Relaxed structures from a DFT study of gaseous TaCl2Br; name: bromodichlorotantalum

They can include metastable forms and fragments. An ion may have rearranged or come apart. Learned potentials proposed many of the starting structures.

The neutral form of TaCl2Br (1 Br, 2 Cl and 1 Ta atoms, triplet), relaxed in ωB97X-D3(BJ):
4
pbc="F F F"
Ta -0.098 -0.094 -0.032
Cl 0.635 -2.241 0.123
Cl -2.087 0.76 -0.727
Br 1.55 1.575 0.636

The cation of TaCl2Br (1 Br, 2 Cl and 1 Ta atoms, charge +1, doublet), relaxed in ωB97X-D3(BJ):
4
pbc="F F F"
Ta -0.024 -0.027 -0.013
Cl 0.476 -2.171 0.083
Cl -2.012 0.628 -0.703
Br 1.561 1.569 0.633

The anion of TaCl2Br (1 Br, 2 Cl and 1 Ta atoms, charge -1, quartet), relaxed in ωB97X-D3(BJ):
4
pbc="F F F"
Ta -0.014 -0.016 -0.006
Cl 0.498 -2.342 0.064
Cl -2.185 0.641 -0.735
Br 1.7 1.717 0.676
